Relaxed structures from a DFT study of Ru(cymene)(chd) adsorbed on Ru(0001)

They can include metastable forms and reference structures, such as a clean host or a free molecule. Learned potentials proposed many of the starting structures, and made any amorphous part.

A slab (C16H22Ru101), relaxed in rev-vdW-DF2 with the first 50 atoms held:
139
Lattice="13.5531 0 0 -6.7765 11.7373 0 0 0 27.5" pbc="T T F"
Ru 0 1.565 6
Ru 2.711 1.565 6
Ru 5.421 1.565 6
Ru 8.132 1.565 6
Ru 10.842 1.565 6
Ru -1.355 3.912 6
Ru 1.355 3.912 6
Ru 4.066 3.912 6
Ru 6.777 3.912 6
Ru 9.487 3.912 6
Ru -2.711 6.26 6
Ru 0 6.26 6
Ru 2.711 6.26 6
Ru 5.421 6.26 6
Ru 8.132 6.26 6
Ru -4.066 8.607 6
Ru -1.355 8.607 6
Ru 1.355 8.607 6
Ru 4.066 8.607 6
Ru 6.776 8.607 6
Ru -5.421 10.955 6
Ru -2.711 10.955 6
Ru 0 10.955 6
Ru 2.711 10.955 6
Ru 5.421 10.955 6
Ru 1.355 0.782 8.138
Ru 4.066 0.782 8.138
Ru 6.777 0.782 8.138
Ru 9.487 0.782 8.138
Ru 12.198 0.782 8.138
Ru 0 3.13 8.138
Ru 2.711 3.13 8.138
Ru 5.421 3.13 8.138
Ru 8.132 3.13 8.138
Ru 10.843 3.13 8.138
Ru -1.355 5.477 8.138
Ru 1.355 5.477 8.138
Ru 4.066 5.477 8.138
Ru 6.777 5.477 8.138
Ru 9.487 5.477 8.138
Ru -2.711 7.825 8.138
Ru 0 7.825 8.138
Ru 2.711 7.825 8.138
Ru 5.421 7.825 8.138
Ru 8.132 7.825 8.138
Ru -4.066 10.172 8.138
Ru -1.355 10.172 8.138
Ru 1.355 10.172 8.138
Ru 4.066 10.172 8.138
Ru 6.777 10.172 8.138
Ru 0.003 1.555 10.285
Ru 2.705 1.568 10.268
Ru 5.415 1.568 10.278
Ru 8.13 1.563 10.28
Ru 10.841 1.564 10.271
Ru -1.362 3.916 10.277
Ru 1.365 3.915 10.285
Ru 4.066 3.914 10.276
Ru 6.775 3.913 10.283
Ru 9.486 3.913 10.274
Ru -2.712 6.261 10.273
Ru 0 6.262 10.271
Ru 2.707 6.262 10.269
Ru 5.419 6.262 10.275
Ru 8.131 6.261 10.271
Ru -4.067 8.608 10.284
Ru -1.355 8.61 10.28
Ru 1.356 8.61 10.273
Ru 4.064 8.609 10.274
Ru 6.774 8.609 10.276
Ru -5.422 10.954 10.276
Ru -2.716 10.959 10.278
Ru 0.002 10.954 10.263
Ru 2.709 10.953 10.272
Ru 5.418 10.957 10.269
Ru 6.815 0.78 12.328
Ru 9.491 0.783 12.342
Ru 12.163 0.765 12.331
Ru 8.135 3.128 12.342
Ru 10.823 3.13 12.335
Ru -0.039 3.152 12.33
Ru 5.471 3.163 12.342
Ru -1.365 5.494 12.334
Ru 1.354 5.517 12.331
Ru 4.073 5.514 12.334
Ru 6.773 5.48 12.341
Ru 9.488 5.477 12.339
Ru -2.707 7.823 12.342
Ru 0.001 7.822 12.342
Ru 2.709 7.825 12.343
Ru 5.421 7.825 12.341
Ru 8.128 7.828 12.341
Ru -4.068 10.113 12.342
Ru -1.334 10.139 12.328
Ru 6.75 10.149 12.335
Ru 1.362 10.168 12.339
Ru 4.065 10.174 12.343
Ru 1.327 0.763 12.387
Ru 4.077 0.775 12.377
Ru 2.713 3.165 12.388
H -0.325 3.294 14.226
C 2.763 0.126 14.575
C 4.056 0.808 14.62
C 3.981 2.269 14.56
H 6.219 0.598 14.699
C 1.481 0.838 14.66
H 4.908 2.835 14.734
C 2.715 3.007 14.658
H -4.027 10.778 14.75
H -1.451 10.786 14.749
H 0.622 0.239 14.967
C 1.477 2.277 14.953
H 2.793 4.052 14.961
C 5.311 0.1 15.096
C 0.184 3.013 15.22
H 12.393 1.28 15.311
H 0.995 5.051 15.301
C -0.888 2.166 15.905
C 0.365 4.371 15.896
H 11.749 2.762 16.021
H -0.615 4.859 16.001
H 5.403 0.087 16.193
Ru 2.823 1.519 16.425
H -0.553 1.838 16.9
H 0.807 4.256 16.897
H 4.509 3.325 17.789
H -4.575 10.881 17.832
C 2.723 0.088 18.025
C 3.991 2.383 18.002
H 5.794 1.217 18.089
H -2.106 10.92 18.116
C 1.903 1.226 18.326
C 2.593 2.475 18.314
H 0.82 1.173 18.447
H 2.062 3.422 18.431
C 4.845 1.302 18.641
C -2.678 11.69 18.657
H 5.122 1.613 19.665
H -2.788 11.31 19.689

A slab (C16H22Ru101), relaxed in rev-vdW-DF2 with the first 50 atoms held:
139
Lattice="13.5531 0 0 -6.7765 11.7373 0 0 0 27.5" pbc="T T F"
Ru 0 1.565 6
Ru 2.711 1.565 6
Ru 5.421 1.565 6
Ru 8.132 1.565 6
Ru 10.842 1.565 6
Ru -1.355 3.912 6
Ru 1.355 3.912 6
Ru 4.066 3.912 6
Ru 6.777 3.912 6
Ru 9.487 3.912 6
Ru -2.711 6.26 6
Ru 0 6.26 6
Ru 2.711 6.26 6
Ru 5.421 6.26 6
Ru 8.132 6.26 6
Ru -4.066 8.607 6
Ru -1.355 8.607 6
Ru 1.355 8.607 6
Ru 4.066 8.607 6
Ru 6.776 8.607 6
Ru -5.421 10.955 6
Ru -2.711 10.955 6
Ru 0 10.955 6
Ru 2.711 10.955 6
Ru 5.421 10.955 6
Ru 1.355 0.782 8.138
Ru 4.066 0.782 8.138
Ru 6.777 0.782 8.138
Ru 9.487 0.782 8.138
Ru 12.198 0.782 8.138
Ru 0 3.13 8.138
Ru 2.711 3.13 8.138
Ru 5.421 3.13 8.138
Ru 8.132 3.13 8.138
Ru 10.843 3.13 8.138
Ru -1.355 5.477 8.138
Ru 1.355 5.477 8.138
Ru 4.066 5.477 8.138
Ru 6.777 5.477 8.138
Ru 9.487 5.477 8.138
Ru -2.711 7.825 8.138
Ru 0 7.825 8.138
Ru 2.711 7.825 8.138
Ru 5.421 7.825 8.138
Ru 8.132 7.825 8.138
Ru -4.066 10.172 8.138
Ru -1.355 10.172 8.138
Ru 1.355 10.172 8.138
Ru 4.066 10.172 8.138
Ru 6.777 10.172 8.138
Ru -0.004 1.567 10.269
Ru 2.708 1.566 10.276
Ru 5.42 1.565 10.271
Ru 8.131 1.567 10.274
Ru 10.842 1.567 10.272
Ru -1.355 3.915 10.272
Ru 1.353 3.913 10.274
Ru 4.063 3.913 10.275
Ru 6.775 3.913 10.283
Ru 9.488 3.916 10.281
Ru -2.708 6.259 10.263
Ru -0.002 6.258 10.273
Ru 2.707 6.263 10.268
Ru 5.42 6.258 10.276
Ru 8.126 6.264 10.278
Ru -4.071 8.609 10.278
Ru -1.356 8.606 10.278
Ru 1.354 8.607 10.271
Ru 4.069 8.598 10.285
Ru 6.771 8.61 10.268
Ru -5.422 10.956 10.277
Ru -2.712 10.956 10.284
Ru -0.001 10.956 10.273
Ru 2.704 10.959 10.277
Ru 5.43 10.958 10.284
Ru 1.363 0.816 12.335
Ru 4.062 0.784 12.341
Ru 6.778 0.783 12.339
Ru 9.476 0.799 12.334
Ru 12.197 0.822 12.331
Ru -0.001 3.13 12.343
Ru 2.71 3.13 12.341
Ru 5.417 3.132 12.341
Ru 8.135 3.128 12.342
Ru 10.844 3.127 12.342
Ru 6.77 5.418 12.341
Ru 9.507 5.449 12.33
Ru -1.348 5.474 12.339
Ru 1.354 5.479 12.342
Ru 4.037 5.453 12.333
Ru -2.667 7.823 12.326
Ru 0.003 7.825 12.342
Ru 2.676 7.808 12.331
Ru -4.014 10.201 12.341
Ru -1.351 10.169 12.342
Ru 1.337 10.172 12.335
Ru 4.027 10.195 12.33
Ru 5.392 7.804 12.391
Ru 8.146 7.822 12.379
Ru 6.779 10.205 12.385
H 3.775 10.388 14.226
H 9.32 5.979 14.649
C 6.753 7.137 14.574
C 8.073 7.766 14.619
C 8.06 9.228 14.561
H 6.697 6.052 14.747
C 5.501 7.898 14.657
H -4.547 9.757 14.74
C 6.822 10.016 14.659
H -3.33 7.518 14.805
H 4.618 7.334 14.961
C 5.555 9.335 14.952
H 6.941 11.056 14.963
C 9.293 6.997 15.096
H 11.934 0.402 15.204
C 4.293 10.123 15.219
H 2.91 8.427 15.407
C 4.536 11.493 15.847
H 10.351 0.274 15.979
C 3.205 9.338 15.951
H 2.304 9.962 16.038
H 9.308 6.862 16.188
Ru 6.871 8.527 16.425
H 5.022 11.397 16.829
H 3.537 9.058 16.962
H 6.227 6.149 17.819
H -4.991 10.316 17.807
C 6.753 7.089 18.019
C 8.037 9.375 18.011
H -3.735 8.178 18.058
H 8.686 6.152 18.166
C 5.937 8.231 18.316
C 6.638 9.475 18.319
H 4.853 8.185 18.43
H 6.112 10.425 18.436
C -4.667 8.282 18.636
C 8.116 6.946 18.675
H 7.983 6.597 19.715
H -4.358 8.591 19.651

A slab (C16H22Ru101), relaxed in rev-vdW-DF2 with the first 50 atoms held:
139
Lattice="13.5531 0 0 -6.7765 11.7373 0 0 0 27.5" pbc="T T F"
Ru 0 1.565 6
Ru 2.711 1.565 6
Ru 5.421 1.565 6
Ru 8.132 1.565 6
Ru 10.842 1.565 6
Ru -1.355 3.912 6
Ru 1.355 3.912 6
Ru 4.066 3.912 6
Ru 6.777 3.912 6
Ru 9.487 3.912 6
Ru -2.711 6.26 6
Ru 0 6.26 6
Ru 2.711 6.26 6
Ru 5.421 6.26 6
Ru 8.132 6.26 6
Ru -4.066 8.607 6
Ru -1.355 8.607 6
Ru 1.355 8.607 6
Ru 4.066 8.607 6
Ru 6.776 8.607 6
Ru -5.421 10.955 6
Ru -2.711 10.955 6
Ru 0 10.955 6
Ru 2.711 10.955 6
Ru 5.421 10.955 6
Ru 1.355 0.782 8.138
Ru 4.066 0.782 8.138
Ru 6.777 0.782 8.138
Ru 9.487 0.782 8.138
Ru 12.198 0.782 8.138
Ru 0 3.13 8.138
Ru 2.711 3.13 8.138
Ru 5.421 3.13 8.138
Ru 8.132 3.13 8.138
Ru 10.843 3.13 8.138
Ru -1.355 5.477 8.138
Ru 1.355 5.477 8.138
Ru 4.066 5.477 8.138
Ru 6.777 5.477 8.138
Ru 9.487 5.477 8.138
Ru -2.711 7.825 8.138
Ru 0 7.825 8.138
Ru 2.711 7.825 8.138
Ru 5.421 7.825 8.138
Ru 8.132 7.825 8.138
Ru -4.066 10.172 8.138
Ru -1.355 10.172 8.138
Ru 1.355 10.172 8.138
Ru 4.066 10.172 8.138
Ru 6.777 10.172 8.138
Ru -0.002 1.566 10.271
Ru 2.708 1.565 10.283
Ru 5.419 1.563 10.28
Ru 8.127 1.56 10.28
Ru 10.841 1.562 10.283
Ru -1.356 3.913 10.273
Ru 1.355 3.913 10.274
Ru 4.067 3.914 10.279
Ru 6.775 3.918 10.264
Ru 9.484 3.912 10.279
Ru -2.712 6.262 10.272
Ru 0 6.254 10.278
Ru 2.711 6.261 10.271
Ru 5.423 6.261 10.272
Ru 8.128 6.261 10.272
Ru -4.067 8.605 10.268
Ru -1.362 8.613 10.279
Ru 1.362 8.613 10.281
Ru 4.066 8.605 10.27
Ru 6.776 8.607 10.274
Ru -5.425 10.954 10.275
Ru -2.71 10.955 10.278
Ru 0 10.952 10.27
Ru 2.704 10.952 10.285
Ru 5.422 10.954 10.275
Ru 1.354 0.78 12.341
Ru 4.009 0.81 12.341
Ru 9.537 0.808 12.339
Ru 12.197 0.778 12.342
Ru 0 3.131 12.339
Ru 2.709 3.134 12.341
Ru 10.843 3.134 12.341
Ru 5.401 3.167 12.329
Ru 8.151 3.161 12.327
Ru -1.365 5.461 12.335
Ru 1.365 5.459 12.334
Ru 4.063 5.481 12.34
Ru 6.777 5.489 12.338
Ru 9.491 5.48 12.341
Ru -2.748 7.808 12.33
Ru 0.001 7.783 12.327
Ru 2.749 7.807 12.331
Ru 5.421 7.825 12.343
Ru 8.134 7.824 12.342
Ru -4.1 10.162 12.334
Ru 4.097 10.167 12.336
Ru 6.778 10.17 12.342
Ru 6.775 0.804 12.388
Ru -1.376 10.16 12.377
Ru 1.395 10.164 12.388
H 0.067 7.478 14.187
C 5.58 0.029 14.528
C -1.192 10.302 14.644
H 4.616 0.537 14.687
C 6.796 0.838 14.66
H 5.817 2.781 14.689
H 7.605 2.854 14.726
C 1.305 10.369 14.731
C 8.031 0.085 14.826
C 0.074 9.598 14.849
H -2.129 9.819 14.923
H 8.972 0.634 14.962
H 2.247 9.9 15.015
C 6.725 2.289 15.092
H 2.268 7.781 15.094
C 0.104 8.112 15.151
H -2.054 7.759 15.301
C 1.414 7.635 15.778
C -1.135 7.6 15.888
H -1.042 6.515 16.04
H 1.352 6.556 15.979
H 6.695 2.408 16.186
Ru -0.043 11.147 16.456
H 1.627 8.161 16.72
H -1.246 8.091 16.864
H 5.19 1.473 17.591
C 5.664 0.545 17.93
H 7.668 1.518 18.12
H -2.94 11.19 18.137
C 7.077 0.602 18.187
H 0.477 8.963 18.24
C 0.023 9.957 18.277
H 2.011 10.969 18.421
C 0.926 11.066 18.352
H -1.944 9.177 18.698
C -2.019 11.358 18.717
C -1.31 10.023 19.004
H 4.442 0.115 19.655
H -1.134 9.894 20.088

A slab (C16H22Ru101), relaxed in rev-vdW-DF2 with the first 50 atoms held:
139
Lattice="13.5531 0 0 -6.7765 11.7373 0 0 0 27.5" pbc="T T F"
Ru 0 1.565 6
Ru 2.711 1.565 6
Ru 5.421 1.565 6
Ru 8.132 1.565 6
Ru 10.842 1.565 6
Ru -1.355 3.912 6
Ru 1.355 3.912 6
Ru 4.066 3.912 6
Ru 6.777 3.912 6
Ru 9.487 3.912 6
Ru -2.711 6.26 6
Ru 0 6.26 6
Ru 2.711 6.26 6
Ru 5.421 6.26 6
Ru 8.132 6.26 6
Ru -4.066 8.607 6
Ru -1.355 8.607 6
Ru 1.355 8.607 6
Ru 4.066 8.607 6
Ru 6.776 8.607 6
Ru -5.421 10.955 6
Ru -2.711 10.955 6
Ru 0 10.955 6
Ru 2.711 10.955 6
Ru 5.421 10.955 6
Ru 1.355 0.782 8.138
Ru 4.066 0.782 8.138
Ru 6.777 0.782 8.138
Ru 9.487 0.782 8.138
Ru 12.198 0.782 8.138
Ru 0 3.13 8.138
Ru 2.711 3.13 8.138
Ru 5.421 3.13 8.138
Ru 8.132 3.13 8.138
Ru 10.843 3.13 8.138
Ru -1.355 5.477 8.138
Ru 1.355 5.477 8.138
Ru 4.066 5.477 8.138
Ru 6.777 5.477 8.138
Ru 9.487 5.477 8.138
Ru -2.711 7.825 8.138
Ru 0 7.825 8.138
Ru 2.711 7.825 8.138
Ru 5.421 7.825 8.138
Ru 8.132 7.825 8.138
Ru -4.066 10.172 8.138
Ru -1.355 10.172 8.138
Ru 1.355 10.172 8.138
Ru 4.066 10.172 8.138
Ru 6.777 10.172 8.138
Ru -0.002 1.567 10.275
Ru 2.709 1.566 10.273
Ru 5.421 1.567 10.274
Ru 8.132 1.566 10.27
Ru 10.838 1.567 10.269
Ru -1.356 3.913 10.274
Ru 1.353 3.914 10.275
Ru 4.064 3.914 10.285
Ru 6.777 3.915 10.279
Ru 9.489 3.915 10.272
Ru -2.712 6.258 10.271
Ru -0.003 6.263 10.27
Ru 2.71 6.263 10.284
Ru 5.418 6.264 10.279
Ru 8.134 6.259 10.263
Ru -4.069 8.605 10.28
Ru -1.356 8.607 10.271
Ru 1.356 8.598 10.282
Ru 4.064 8.61 10.263
Ru 6.771 8.609 10.279
Ru -5.423 10.956 10.285
Ru -2.713 10.954 10.275
Ru -0.007 10.959 10.278
Ru 2.718 10.959 10.282
Ru 5.418 10.954 10.283
Ru 1.351 0.785 12.341
Ru 4.067 0.782 12.339
Ru 6.766 0.801 12.334
Ru 9.488 0.824 12.331
Ru 12.204 0.822 12.334
Ru 0.001 3.131 12.341
Ru 2.707 3.134 12.341
Ru 5.426 3.128 12.342
Ru 8.134 3.126 12.341
Ru 10.842 3.131 12.342
Ru 4.068 5.423 12.348
Ru 6.802 5.441 12.327
Ru -1.356 5.478 12.343
Ru 1.328 5.454 12.336
Ru 9.496 5.473 12.337
Ru -2.705 7.825 12.341
Ru -0.034 7.803 12.331
Ru 8.173 7.82 12.329
Ru -4.062 10.17 12.342
Ru -1.377 10.174 12.334
Ru 1.318 10.194 12.33
Ru 6.822 10.202 12.35
Ru 2.685 7.807 12.38
Ru 5.437 7.812 12.382
Ru 4.069 10.207 12.38
H 1.006 10.361 14.187
C 4.192 7.142 14.507
C 5.402 9.307 14.5
H 4.183 6.059 14.706
H 6.75 6.096 14.743
H 7.636 7.652 14.689
C 5.469 7.85 14.663
C 2.916 7.855 14.682
H 6.321 9.884 14.693
C 4.126 10.022 14.675
C 2.863 9.307 14.835
H 2.054 7.256 14.974
H 4.185 11.072 14.963
C 6.737 7.146 15.096
C 1.57 10.03 15.141
H 9.127 0.339 15.24
H 0.228 8.298 15.198
C 0.532 9.149 15.831
C 1.776 11.364 15.856
H -0.377 9.736 16.028
H 7.577 0.093 16.054
H 6.847 7.126 16.192
Ru 4.245 8.544 16.388
H 0.925 8.763 16.784
H 2.302 11.212 16.81
H 2.767 6.671 17.889
H 5.101 10.792 17.857
H 5.293 6.474 18.021
H 6.571 8.726 18
C 4.777 7.433 18.112
C 3.346 7.58 18.096
C 5.483 8.678 18.1
C 4.622 9.831 18.08
H 1.64 8.725 18.749
H 2.792 10.73 18.785
C 2.687 8.564 19.047
C 3.457 9.895 19.052
H 2.648 8.121 20.059
H 3.842 10.128 20.062
